Relaxed point defects in ZrNbFO4 (Cc)

Each is one defect in a periodic cell, named by the atoms that it adds and removes. Nearby atoms may have rearranged, and its site needn't be the most stable one. Unless it was free, the lattice is the bulk crystal's, which may come from another functional.

F in place of one Zr atom (F11Nb10O40Zr9, charge -3), loosely relaxed in r2SCAN:
70
Lattice="6.6375 -7.3899 -0.138 -8.0936 -2.4633 5.6802 -5.1815 -7.3899 -5.4041" pbc="T T T"
Nb -0.808 -13.509 -4.103
Zr -3.652 -11.08 -4.014
F -5.757 -7.052 -4.043
O -1.778 -10.202 -3.406
O -1.764 -15.048 -3.347
O 2.265 -10.877 -3.263
O -4.44 -9.661 -2.895
O -0.557 -12.499 -2.583
O -0.768 -7.643 -2.549
O -7.314 -10.092 -2.444
O -3.206 -12.009 -1.961
O 3.456 -9.32 -1.849
O -3.398 -7.099 -1.739
Zr 2.291 -11.1 -1.388
Nb -1.803 -6.309 -1.392
Zr 2.223 -6.275 -1.386
Nb -1.58 -11.188 -1.335
F 0.305 -10.241 -1.271
F -6.302 -12.813 -1.166
Nb -8.295 -8.7 -1.213
F -6.338 -7.904 -1.152
F 0.346 -5.447 -1.235
Zr -4.345 -13.631 -1.09
Zr -4.478 -8.938 -1.117
O -5.216 -15.441 -0.798
O 4.211 -6.989 -0.75
O -2.483 -14.499 -0.571
O -9.126 -12.009 -0.584
O -2.48 -9.624 -0.573
O -2.493 -4.58 -0.63
O 1.477 -2.897 -0.37
O 1.54 -7.797 -0.326
O -5.141 -5.312 -0.333
O -5.141 -10.426 -0.047
O -1.257 -12.13 0.17
O -1.43 -7.197 0.214
O -8.07 -14.494 0.331
O -1.318 -2.208 0.26
O -8.112 -9.57 0.353
F -5.286 -14.912 0.591
O 2.666 -5.354 0.661
O -3.807 -12.673 0.797
O -10.663 -10.323 0.823
O -4.068 -7.86 0.843
O -3.99 -2.826 0.8
F -7.252 -11.755 1.271
Nb -2.404 -8.612 1.42
Zr -5.067 -6.006 1.447
F -0.43 -4.525 1.412
Nb -2.345 -3.608 1.371
Nb -9.14 -11.002 1.544
F -0.406 -9.398 1.483
Zr 1.483 -8.439 1.464
F -6.959 -6.984 1.568
Zr -5.242 -11.363 1.741
Nb -8.891 -6.141 1.681
O -3.179 -5.236 2.091
O -3.182 -10.178 2.221
O -9.607 -7.611 2.504
O 0.79 -6.916 2.468
O -5.86 -4.554 2.497
O -5.898 -9.686 2.632
O -2.16 -7.609 2.94
O -8.701 -5.07 3.158
O -4.74 -7.008 3.533
O -4.719 -2.101 3.528
F -1.08 -10.261 4.126
Nb -3.104 -6.235 4.159
Nb -2.991 -11.039 4.275
Zr -5.862 -3.838 4.314

F in place of one Zr atom (F11Nb10O40Zr9, charge -5), loosely relaxed in r2SCAN:
70
Lattice="6.6375 -7.3899 -0.138 -8.0936 -2.4633 5.6802 -5.1815 -7.3899 -5.4041" pbc="T T T"
Nb -0.785 -13.527 -4.125
F -5.749 -7.086 -4.068
Zr -3.631 -11.114 -4.019
O -1.767 -15.057 -3.407
O -1.713 -10.248 -3.425
O 1.677 -10.379 -3.179
O -4.441 -9.677 -2.963
O -0.536 -12.55 -2.591
F -3.597 -5.096 -2.618
O -7.311 -10.072 -2.468
O -0.733 -7.708 -2.546
O -3.183 -11.987 -2.012
O 3.59 -9.48 -1.989
O -3.351 -7.343 -1.79
Zr 2.272 -11.116 -1.491
Nb -1.91 -6.267 -1.53
Nb -1.607 -11.213 -1.357
Zr 2.212 -6.277 -1.392
F -6.352 -12.785 -1.311
Nb -8.314 -8.674 -1.253
Zr -4.51 -8.986 -1.169
F -6.332 -7.908 -1.184
F 0.356 -5.475 -1.186
Zr -4.485 -13.826 -1.058
F 0.274 -10.318 -1.056
O 4.208 -7.042 -0.806
O -9.151 -12.053 -0.658
O -2.416 -14.443 -0.644
O -2.486 -9.655 -0.585
O -2.397 -4.6 -0.524
O -5.208 -15.291 -0.367
O 1.582 -7.843 -0.382
O 1.482 -2.905 -0.38
O -5.129 -5.297 -0.316
O -5.074 -10.49 -0.106
O -1.488 -7.181 0.105
O -1.316 -12.154 0.18
O -1.305 -2.181 0.217
O -8.065 -14.514 0.314
O -8.203 -9.458 0.352
O 2.691 -5.371 0.618
O -3.978 -2.846 0.735
F -7.215 -11.538 0.793
O -4.104 -7.867 0.798
O -3.957 -12.857 0.902
O -10.601 -10.405 0.855
Nb -2.407 -8.574 1.33
Nb -2.345 -3.613 1.324
F -0.434 -9.403 1.44
Zr 1.452 -8.458 1.43
Zr -5.053 -5.994 1.444
F -0.407 -4.513 1.414
Nb -9.045 -11.047 1.539
F -6.909 -6.97 1.509
Nb -8.894 -6.147 1.602
Zr -5.296 -11.339 1.72
O -3.175 -5.228 2.086
O -3.157 -10.151 2.176
O 0.766 -6.953 2.377
O -9.326 -7.713 2.463
O -5.851 -4.543 2.506
O -5.914 -9.66 2.601
O -2.151 -7.608 2.888
O -8.641 -5.072 3.083
O -4.727 -7.041 3.502
O -4.748 -2.088 3.501
F -1.053 -10.22 4.105
Nb -3.08 -6.26 4.127
Nb -2.942 -11.048 4.203
Zr -5.85 -3.832 4.325

F in place of one Zr atom (F11Nb10O40Zr9, charge -2, atomic moments summing to 0.9 μB), loosely relaxed in r2SCAN:
70
Lattice="6.6375 -7.3899 -0.138 -8.0936 -2.4633 5.6802 -5.1815 -7.3899 -5.4041" pbc="T T T"
Nb -0.805 -13.538 -4.088
F -5.752 -7.067 -4.051
Zr -3.626 -11.077 -4.026
O -1.759 -10.216 -3.411
O -1.774 -15.062 -3.337
O 2.433 -10.817 -3.188
O -4.43 -9.636 -2.943
O -0.545 -12.51 -2.586
O -0.761 -7.643 -2.549
O -7.308 -10.093 -2.432
O -3.215 -12.017 -1.979
O 3.43 -9.407 -1.949
O -3.395 -7.044 -1.777
Nb -1.782 -6.29 -1.409
Nb -1.604 -11.184 -1.344
F 0.307 -10.267 -1.281
Zr 2.21 -6.286 -1.347
F -6.308 -12.809 -1.155
Zr 2.263 -11.127 -1.191
Zr -4.457 -8.845 -1.202
Nb -8.293 -8.7 -1.197
F -6.35 -7.877 -1.187
F 0.336 -5.445 -1.205
Zr -4.357 -13.638 -1.102
O -5.25 -15.44 -0.758
O 4.185 -7.054 -0.768
O -2.497 -14.507 -0.556
O -9.118 -12.029 -0.565
O -2.489 -9.607 -0.61
O -2.515 -4.592 -0.584
O 1.469 -2.907 -0.387
O 1.536 -7.836 -0.333
O -5.169 -5.348 -0.292
O -5.153 -10.336 -0.12
O -1.269 -12.12 0.163
O -1.431 -7.196 0.197
O -1.358 -2.228 0.235
O -8.056 -14.534 0.336
O -8.079 -9.594 0.354
F -5.267 -14.925 0.63
O 2.676 -5.368 0.656
O -3.833 -12.643 0.761
O -10.639 -10.334 0.836
O -4.058 -7.837 0.82
O -3.989 -2.843 0.821
F -7.202 -11.806 1.315
Nb -2.4 -8.592 1.395
F -0.418 -4.527 1.426
Nb -2.311 -3.645 1.414
Nb -9.109 -11.012 1.544
F -0.415 -9.408 1.471
Zr 1.474 -8.449 1.476
Zr -5.093 -6.047 1.521
F -6.99 -6.976 1.573
Nb -8.924 -6.123 1.648
Zr -5.204 -11.177 1.653
O -3.184 -5.239 2.114
O -3.225 -10.165 2.18
O -9.609 -7.587 2.515
O 0.766 -6.93 2.466
O -5.846 -4.544 2.51
O -5.915 -9.604 2.608
O -2.163 -7.613 2.931
O -8.704 -5.047 3.124
O -4.74 -7.02 3.545
O -4.717 -2.099 3.543
F -1.106 -10.277 4.132
Nb -2.994 -11.079 4.247
Nb -3.096 -6.255 4.177
Zr -5.858 -3.836 4.335

F in place of one Zr atom (F11Nb10O40Zr9, charge -4, atomic moments summing to 0.8 μB), loosely relaxed in r2SCAN:
70
Lattice="6.6375 -7.3899 -0.138 -8.0936 -2.4633 5.6802 -5.1815 -7.3899 -5.4041" pbc="T T T"
Nb -0.807 -13.523 -4.123
F -5.766 -7.075 -4.077
Zr -3.606 -11.049 -4.049
O -1.799 -15.055 -3.409
O -1.703 -10.237 -3.438
O 1.661 -10.369 -3.173
O -4.443 -9.652 -2.964
F -3.615 -5.114 -2.654
O -0.545 -12.549 -2.589
O -7.326 -10.07 -2.472
O -0.745 -7.714 -2.546
O -3.178 -11.977 -2.04
O 3.596 -9.49 -1.987
O -3.365 -7.344 -1.75
Zr 2.291 -11.142 -1.51
Nb -1.903 -6.298 -1.501
Nb -1.563 -11.179 -1.354
Zr 2.208 -6.255 -1.391
F -6.342 -12.774 -1.344
Nb -8.323 -8.658 -1.253
Zr -4.514 -9.006 -1.155
F -6.333 -7.926 -1.171
F 0.351 -5.473 -1.191
Zr -4.371 -13.559 -1.148
F 0.285 -10.308 -1.038
O 4.192 -7.049 -0.802
O -2.444 -14.413 -0.665
O -9.151 -12.059 -0.655
O -2.477 -9.656 -0.594
O -2.402 -4.611 -0.533
O -5.211 -15.218 -0.436
O 1.457 -2.913 -0.428
O 1.556 -7.799 -0.329
O -5.141 -5.299 -0.326
O -5.028 -10.573 -0.131
O -1.481 -7.192 0.132
O -1.357 -12.141 0.167
O -1.3 -2.194 0.217
O -8.063 -14.519 0.313
O -8.206 -9.423 0.363
O 2.675 -5.355 0.626
O -3.973 -2.85 0.745
F -7.209 -11.517 0.781
O -10.609 -10.402 0.835
O -4.107 -7.892 0.813
O -3.989 -12.926 0.907
Nb -2.319 -3.626 1.33
F -0.433 -9.417 1.442
Nb -2.409 -8.588 1.352
Zr 1.479 -8.543 1.412
Zr -5.041 -5.999 1.43
F -0.374 -4.518 1.441
Nb -9.044 -11.028 1.523
F -6.913 -6.963 1.495
Nb -8.887 -6.172 1.625
Zr -5.3 -11.34 1.736
O -3.161 -5.24 2.081
O -3.158 -10.171 2.179
O -9.334 -7.723 2.476
O 0.726 -7.089 2.547
O -5.844 -4.535 2.471
O -5.921 -9.666 2.615
O -2.152 -7.633 2.914
O -8.641 -5.077 3.08
O -4.73 -7.037 3.505
O -4.743 -2.106 3.527
F -1.047 -10.211 4.118
Nb -3.082 -6.262 4.127
Nb -2.945 -11.048 4.212
Zr -5.846 -3.849 4.296

F in place of one Zr atom (F11Nb10O40Zr9, charge +2, atomic moments summing to 2.6 μB), loosely relaxed in r2SCAN:
70
Lattice="6.6375 -7.3899 -0.138 -8.0936 -2.4633 5.6802 -5.1815 -7.3899 -5.4041" pbc="T T T"
Nb -0.807 -13.81 -4.421
Zr -3.515 -10.968 -4.034
F -5.754 -7.15 -3.748
O -1.627 -10.201 -3.364
O -1.819 -15.041 -3.343
O -4.323 -9.528 -2.984
O 1.098 -12.072 -2.862
O -0.157 -12.357 -2.73
O -0.632 -7.556 -2.568
O -7.294 -10.009 -2.467
O 3.382 -9.618 -2.219
O -3.051 -11.983 -2.082
O -3.33 -6.969 -1.842
Nb -1.712 -6.245 -1.471
Zr -4.277 -13.404 -1.324
Nb -1.551 -10.942 -1.314
Zr -4.538 -8.627 -1.32
Zr 2.139 -6.167 -1.298
F -6.277 -12.795 -1.153
F 0.371 -10.199 -1.195
Nb -8.305 -8.72 -1.214
F -6.432 -7.753 -1.169
F 0.305 -5.331 -1.22
Zr 2.309 -11.177 -1.148
O 4.196 -7.154 -0.767
O -2.585 -14.492 -0.57
O -2.511 -9.51 -0.602
O -2.485 -4.605 -0.567
O -9.079 -12.028 -0.461
O 1.489 -2.945 -0.442
O -5.303 -15.3 -0.348
O -5.13 -10.246 -0.312
O 1.56 -7.752 -0.294
O -5.147 -5.33 -0.197
O -1.356 -12.097 0.071
O -1.391 -2.3 0.122
O -1.36 -7.122 0.208
O -7.971 -14.632 0.317
O -7.973 -9.621 0.34
O 2.745 -5.356 0.625
O -4.047 -12.759 0.759
O -4.035 -7.757 0.789
O -3.978 -2.87 0.812
O -10.593 -10.348 0.899
F -5.261 -15.305 1.024
Nb -2.339 -8.36 1.334
Zr -5.168 -11.045 1.42
F -0.498 -9.448 1.409
Zr 1.428 -8.585 1.433
Nb -2.25 -3.689 1.448
Nb -9.017 -10.978 1.527
Nb -8.993 -6.159 1.478
F -0.316 -4.47 1.546
F -7.041 -11.906 1.582
F -7.037 -6.944 1.579
Zr -5.146 -6.022 1.619
O -3.351 -10.111 2.136
O -3.15 -5.215 2.165
O -9.636 -7.525 2.51
O -5.625 -9.482 2.599
O 0.674 -7.136 2.563
O -5.805 -4.46 2.555
O -8.672 -4.953 2.916
O -2.137 -7.595 2.972
O -4.718 -6.996 3.591
O -4.739 -2.087 3.592
Nb -3.058 -11.311 4.06
F -1.205 -10.294 4.201
Nb -3.08 -6.225 4.236
Zr -5.94 -3.79 4.38

F in place of one Nb atom (F11Nb9O40Zr10, charge +2, atomic moments summing to 3.4 μB), loosely relaxed in r2SCAN:
70
Lattice="6.6375 -7.3899 -0.138 -8.0936 -2.4633 5.6802 -5.1815 -7.3899 -5.4041" pbc="T T T"
Nb -0.839 -13.698 -3.983
F -5.523 -6.885 -3.991
Zr -3.586 -5.918 -4.001
Zr -3.637 -10.955 -3.91
O -1.79 -15.182 -3.371
O -1.711 -10.175 -3.367
O 2.27 -11.708 -3.258
O -4.481 -9.463 -3.003
O -0.622 -12.585 -2.581
O -0.674 -7.516 -2.516
O -7.335 -10.104 -2.436
O 3.267 -9.298 -2.21
O -3.232 -11.944 -1.995
O -3.312 -6.899 -1.981
Zr 2.253 -11.084 -1.42
F 0.293 -10.259 -1.354
Nb -1.612 -11.124 -1.342
Zr -4.394 -8.593 -1.276
F -6.385 -7.812 -1.346
Nb -1.642 -6.182 -1.325
F 0.321 -5.315 -1.309
Zr -4.37 -13.691 -1.245
Nb -8.265 -8.764 -1.184
Zr 2.166 -6.207 -0.913
O -2.455 -14.527 -0.676
O -2.537 -9.566 -0.726
O 4.152 -6.96 -0.713
O -2.47 -4.518 -0.73
F -5.82 -12.352 -0.563
O -9.163 -11.766 -0.379
O -5.192 -5.251 -0.367
O 1.824 -3.044 -0.379
O -5.189 -15.202 -0.29
O 1.445 -7.833 -0.337
O -5.25 -9.883 0.032
O -1.467 -2.149 0.085
O -1.345 -12.075 0.197
O -1.463 -7.146 0.208
O -8.074 -9.649 0.399
O -7.771 -14.461 0.481
O -3.991 -7.707 0.671
O -3.801 -12.769 0.752
O 2.726 -5.36 0.807
O -4.011 -2.828 0.761
O -10.749 -10.229 1.057
Zr -5.108 -11.367 1.314
F -0.383 -4.429 1.326
F -0.47 -9.521 1.395
Nb -2.373 -8.612 1.444
F -6.95 -6.953 1.401
Zr -4.987 -5.936 1.381
Nb -2.342 -3.626 1.374
Zr 1.417 -8.649 1.49
Nb -9.092 -10.971 1.631
Nb -8.797 -6.119 1.597
F -7.086 -11.697 1.791
O -3.145 -5.223 1.889
O -3.346 -10.219 2.058
O -9.766 -7.666 2.262
O 0.764 -7.022 2.347
O -5.88 -9.256 2.517
O -5.876 -4.662 2.597
O -5.228 -8.152 2.736
O -2.135 -7.818 2.964
O -8.76 -5.119 3.111
O -4.766 -2.126 3.582
Nb -3.152 -11.036 4.106
F -1.189 -10.303 4.175
Zr -5.913 -3.823 4.326
F -3.328 -6.648 4.825

F in place of one Nb atom (F11Nb9O40Zr10, charge +4), loosely relaxed in r2SCAN:
70
Lattice="6.6375 -7.3899 -0.138 -8.0936 -2.4633 5.6802 -5.1815 -7.3899 -5.4041" pbc="T T T"
Nb -1.021 -13.543 -4.08
Zr -3.734 -6.031 -4.032
Zr -3.635 -10.834 -3.932
F -5.66 -6.905 -3.916
O -2.029 -14.987 -3.339
O -1.757 -10.088 -3.319
O 2.24 -11.862 -3.214
O -4.493 -9.423 -2.856
O -0.548 -12.465 -2.664
O -0.607 -7.513 -2.498
O -7.431 -9.979 -2.441
O 3.365 -9.481 -2.162
O -3.198 -12.007 -2.032
O -3.285 -6.944 -2.014
Nb -1.527 -11.247 -1.406
Zr 2.057 -6.108 -1.375
F 0.217 -5.217 -1.389
Zr 2.227 -11.354 -1.336
F -6.575 -7.685 -1.338
Nb -1.652 -6.197 -1.33
F 0.373 -10.317 -1.232
Nb -8.393 -8.721 -1.183
Zr -4.647 -8.391 -1.243
Zr -4.402 -13.432 -0.942
O 4.23 -7.055 -0.752
O -2.409 -4.551 -0.667
O -2.408 -9.588 -0.619
O -2.521 -14.425 -0.55
F -5.931 -12.239 -0.468
O -9.171 -11.753 -0.414
O 1.47 -2.874 -0.373
O -5.207 -15.074 -0.263
O 1.528 -7.636 -0.192
O -5.061 -5.521 -0.22
O -5.095 -9.853 0.006
O -1.326 -12.136 0.148
O -1.365 -7.15 0.195
O -1.385 -2.179 0.165
O -8.079 -9.562 0.397
O 2.696 -5.218 0.613
O -3.855 -7.733 0.728
O -3.968 -2.902 0.723
O -3.827 -12.646 0.874
O -10.676 -10.218 0.946
Nb -2.381 -8.818 1.102
Zr 1.539 -8.819 1.298
Zr -5.261 -11.134 1.445
F -0.409 -9.529 1.369
Nb -2.224 -3.615 1.423
Nb -8.814 -6.266 1.523
F -0.321 -4.474 1.518
F -6.91 -6.946 1.585
F -7.194 -11.863 1.715
Nb -9.038 -10.939 1.663
Zr -4.85 -6.018 1.715
O -2.988 -5.212 1.958
O -3.189 -10.13 2.193
O -9.827 -7.686 2.24
O -1.262 -7.388 2.607
O 0.016 -7.312 2.592
O -5.719 -4.49 2.583
O -5.911 -9.614 2.654
O -8.597 -5.199 3.083
O -4.657 -7.53 3.23
O -4.896 -1.957 3.59
Nb -3.015 -11.383 3.995
F -1.234 -10.205 4.168
Zr -6.01 -3.757 4.333
F -3.569 -5.681 4.647
O -3.141 -8.341 4.974

F in place of one Nb atom (F11Nb9O40Zr10, charge -2, atomic moments summing to 1.7 μB), loosely relaxed in r2SCAN:
70
Lattice="6.6375 -7.3899 -0.138 -8.0936 -2.4633 5.6802 -5.1815 -7.3899 -5.4041" pbc="T T T"
Nb -0.954 -13.607 -4.092
Zr -3.675 -10.98 -3.967
F -5.591 -6.904 -3.985
Zr -3.653 -5.96 -3.98
O -1.798 -15.144 -3.408
O -1.759 -10.177 -3.402
O 2.186 -11.789 -3.217
O -4.446 -9.504 -2.935
O -0.665 -12.552 -2.637
O -0.719 -7.535 -2.602
O -7.343 -10.059 -2.43
O 3.355 -9.485 -2.172
O -3.236 -11.952 -1.995
O -3.32 -6.907 -1.976
Nb -1.619 -11.111 -1.367
F 0.327 -10.317 -1.366
Nb -1.583 -6.266 -1.358
Zr 2.247 -6.279 -1.353
Zr 2.259 -11.266 -1.329
F -6.373 -7.8 -1.338
F 0.318 -5.361 -1.305
Zr -4.389 -13.654 -1.22
Nb -8.29 -8.713 -1.187
Zr -4.409 -8.595 -1.217
O 4.166 -7.08 -0.756
O -2.431 -14.432 -0.674
O -2.502 -9.545 -0.727
O -2.439 -4.585 -0.7
F -5.894 -12.429 -0.581
F -8.461 -13.847 -0.396
O -9.219 -11.69 -0.36
O 1.418 -7.82 -0.351
O -5.052 -15.219 -0.256
O -5.174 -5.371 -0.269
O 1.472 -2.885 -0.347
O -5.191 -9.981 -0.06
O -1.39 -2.214 0.111
O -1.365 -12.04 0.176
O -1.401 -7.195 0.182
O -7.739 -14.825 0.258
O -8.051 -9.505 0.426
O 2.705 -5.31 0.625
O -3.833 -12.715 0.785
O -3.961 -7.729 0.75
O -4.01 -2.83 0.757
O -10.8 -10.225 1.051
Zr -5.201 -11.253 1.349
F -0.446 -9.495 1.358
Zr 1.417 -8.546 1.407
F -6.977 -6.909 1.393
F -0.404 -4.47 1.424
Nb -2.335 -3.584 1.379
Nb -9.113 -11.036 1.466
Nb -2.388 -8.602 1.469
Nb -8.845 -6.133 1.549
Zr -4.92 -5.99 1.617
F -7.173 -11.86 1.668
O -3.077 -5.195 1.933
O -3.273 -10.24 2.104
O -9.816 -7.652 2.247
O 0.751 -6.968 2.371
O -5.861 -9.702 2.608
O -5.823 -4.506 2.562
O -2.029 -7.78 2.956
O -8.684 -5.153 3.086
O -5.088 -7.253 3.247
O -4.771 -2.027 3.598
Nb -3.123 -11.149 4.078
F -1.18 -10.283 4.172
Zr -5.869 -3.803 4.357

F in place of one Nb atom (F11Nb9O40Zr10, charge -4), loosely relaxed in r2SCAN:
70
Lattice="6.6375 -7.3899 -0.138 -8.0936 -2.4633 5.6802 -5.1815 -7.3899 -5.4041" pbc="T T T"
O 0.764 -13.185 -4.957
Nb -0.849 -13.533 -4.123
Zr -3.61 -11.087 -4.057
Zr -3.992 -6.061 -4.01
O -1.746 -10.166 -3.469
O -1.743 -15.124 -3.373
O 2.298 -11.826 -3.128
F -5.448 -7.409 -3.074
O -4.344 -9.677 -2.938
O -0.643 -12.487 -2.619
O -0.682 -7.584 -2.526
O -7.282 -10.001 -2.411
O 3.325 -9.517 -2.186
O -3.233 -11.977 -2.012
O -3.242 -6.905 -2.012
Zr 2.283 -6.295 -1.549
Nb -1.653 -11.109 -1.376
F 0.307 -10.247 -1.365
Zr -4.493 -8.544 -1.375
Nb -1.62 -6.134 -1.353
F 0.326 -5.346 -1.364
Zr 2.183 -11.229 -1.294
Zr -4.419 -13.645 -1.165
Nb -8.317 -8.672 -1.2
F -6.444 -7.828 -0.938
O 4.087 -7.137 -0.86
O -2.483 -9.492 -0.788
O -2.413 -14.408 -0.656
O -2.453 -4.522 -0.666
F -5.967 -12.467 -0.626
F -8.841 -13.105 -0.533
O -9.083 -11.677 -0.505
O 1.547 -2.808 -0.37
O 1.38 -7.704 -0.334
O -4.945 -15.236 -0.227
O -5.108 -10.038 -0.224
O -5.169 -5.339 -0.215
O -1.371 -2.164 0.109
O -1.394 -11.975 0.19
O -1.429 -7.104 0.162
O -8.144 -9.567 0.395
O 2.783 -5.282 0.55
O -3.997 -7.731 0.669
O -3.872 -12.7 0.792
O -3.992 -2.758 0.762
O -10.768 -10.227 1.006
Zr -5.26 -11.159 1.293
F -0.405 -4.449 1.312
F -0.414 -9.398 1.354
Nb -2.423 -8.596 1.376
Zr 1.47 -8.427 1.392
F -6.999 -6.826 1.435
Nb -2.317 -3.503 1.383
F -7.234 -11.908 1.562
Nb -9.11 -10.952 1.607
Nb -8.899 -6.139 1.567
Zr -4.886 -6.035 1.698
O -3.067 -5.114 1.935
O -3.285 -10.233 2.062
O -9.767 -7.651 2.282
O 0.739 -6.906 2.398
O -5.962 -9.752 2.491
O -5.802 -4.444 2.533
O -2.117 -7.744 2.864
O -8.668 -5.126 3.09
O -5.126 -7.145 3.29
O -4.789 -2.026 3.594
Nb -3.19 -11.156 4.033
F -1.215 -10.223 4.141
Zr -5.978 -3.722 4.272

F in place of one Nb atom (F11Nb9O40Zr10, charge +3, atomic moments summing to 2.5 μB), loosely relaxed in r2SCAN:
70
Lattice="6.6375 -7.3899 -0.138 -8.0936 -2.4633 5.6802 -5.1815 -7.3899 -5.4041" pbc="T T T"
Nb -1.044 -13.53 -4.056
Zr -3.758 -6.032 -3.995
Zr -3.642 -10.843 -3.934
F -5.694 -6.887 -3.899
O -2.033 -14.972 -3.311
O -1.768 -10.067 -3.314
O 2.212 -11.842 -3.209
O -4.479 -9.414 -2.901
O -0.607 -12.451 -2.647
O -7.407 -9.962 -2.472
O -0.555 -7.446 -2.513
O 3.407 -9.486 -2.192
O -3.233 -11.994 -2.024
O -3.297 -6.957 -1.996
Nb -1.583 -11.197 -1.375
Zr 1.946 -6.121 -1.414
F 0.164 -5.144 -1.379
Zr 2.206 -11.31 -1.341
F 0.336 -10.302 -1.268
F -6.515 -7.713 -1.311
Nb -1.677 -6.188 -1.335
Nb -8.358 -8.717 -1.202
Zr -4.598 -8.483 -1.217
Zr -4.461 -13.512 -1.002
O 4.325 -7.072 -0.719
O -2.445 -4.541 -0.665
O -2.528 -14.425 -0.59
O -2.431 -9.538 -0.604
F -8.912 -13.163 -0.475
F -5.976 -12.342 -0.447
O -9.04 -11.725 -0.401
O 1.531 -2.867 -0.366
O -5.195 -15.117 -0.227
O 1.592 -7.675 -0.219
O -5.097 -5.47 -0.241
O -5.082 -9.944 -0.036
O -1.371 -2.197 0.131
O -1.35 -12.105 0.156
O -1.328 -7.136 0.163
O -8.091 -9.559 0.386
O 2.689 -5.244 0.568
O -3.982 -2.878 0.727
O -3.843 -12.662 0.831
O -3.854 -7.727 0.767
O -10.684 -10.2 0.991
Nb -2.349 -8.736 1.155
F -0.384 -9.56 1.288
Zr 1.521 -8.784 1.309
Zr -5.256 -11.165 1.426
Nb -2.247 -3.622 1.396
F -6.945 -6.949 1.496
Nb -8.854 -6.274 1.475
F -0.333 -4.466 1.491
Nb -9.047 -10.918 1.673
Zr -4.891 -5.988 1.672
F -7.186 -11.825 1.761
O -3.02 -5.199 1.967
O -3.109 -10.097 2.218
O -9.86 -7.683 2.235
O 0.073 -7.28 2.509
O -5.738 -4.484 2.589
O -5.817 -9.592 2.655
O -1.211 -7.524 2.684
O -8.575 -5.233 3.048
O -4.833 -7.42 3.248
O -4.854 -1.979 3.594
Nb -2.964 -11.409 3.956
F -1.167 -10.249 4.186
Zr -5.924 -3.76 4.356
O -3.043 -8.388 4.988

F in place of one Nb atom (F11Nb9O40Zr10, charge +1, atomic moments summing to 0.8 μB), loosely relaxed in r2SCAN:
70
Lattice="6.6375 -7.3899 -0.138 -8.0936 -2.4633 5.6802 -5.1815 -7.3899 -5.4041" pbc="T T T"
Nb -0.86 -13.695 -3.973
F -5.54 -6.881 -4.002
Zr -3.585 -5.944 -3.988
Zr -3.65 -10.951 -3.9
O -1.806 -15.19 -3.382
O -1.694 -10.178 -3.366
O 2.225 -11.742 -3.272
O -4.448 -9.439 -3.015
O -0.629 -12.594 -2.564
O -7.327 -10.089 -2.451
O -0.637 -7.487 -2.519
O 3.27 -9.326 -2.209
O -3.238 -11.947 -1.988
O -3.297 -6.91 -1.97
Zr 2.247 -11.119 -1.422
F 0.296 -10.274 -1.365
F -6.386 -7.814 -1.353
Nb -1.615 -11.122 -1.335
Nb -1.64 -6.201 -1.313
Zr -4.379 -13.721 -1.24
Nb -8.27 -8.769 -1.2
Zr -4.419 -8.637 -1.238
F 0.315 -5.301 -1.233
Zr 2.149 -6.235 -0.923
O -2.432 -14.514 -0.697
O -2.512 -9.556 -0.719
O 4.14 -6.988 -0.71
O -2.472 -4.521 -0.734
F -5.88 -12.497 -0.533
O -9.1 -11.688 -0.368
O 1.442 -7.896 -0.367
O 1.811 -3.002 -0.351
O -5.089 -15.278 -0.292
O -5.188 -5.264 -0.348
O -5.225 -10.005 -0.087
O -1.452 -2.167 0.065
O -1.35 -12.051 0.21
O -1.396 -7.152 0.212
O -7.808 -14.67 0.305
O -8.092 -9.639 0.391
O -3.804 -12.779 0.728
O -3.969 -7.709 0.678
O 2.73 -5.357 0.805
O -4.02 -2.836 0.754
O -10.743 -10.249 1.079
Zr -5.103 -11.341 1.257
F -6.966 -6.928 1.33
F -0.485 -9.526 1.409
Nb -2.398 -8.574 1.44
Zr -4.947 -5.976 1.407
F -0.381 -4.429 1.352
Nb -2.343 -3.609 1.356
Zr 1.389 -8.647 1.465
Nb -9.085 -10.976 1.646
Nb -8.805 -6.129 1.575
F -7.071 -11.661 1.799
O -3.119 -5.215 1.878
O -3.365 -10.21 2.055
O -9.773 -7.669 2.262
O 0.759 -7.017 2.332
O -5.782 -8.996 2.581
O -5.826 -4.698 2.643
O -5.259 -7.801 2.917
O -2.165 -7.795 2.974
O -8.755 -5.124 3.088
O -4.769 -2.121 3.564
Nb -3.169 -11.052 4.081
F -1.187 -10.316 4.158
Zr -5.907 -3.809 4.336
F -3.49 -6.582 4.907
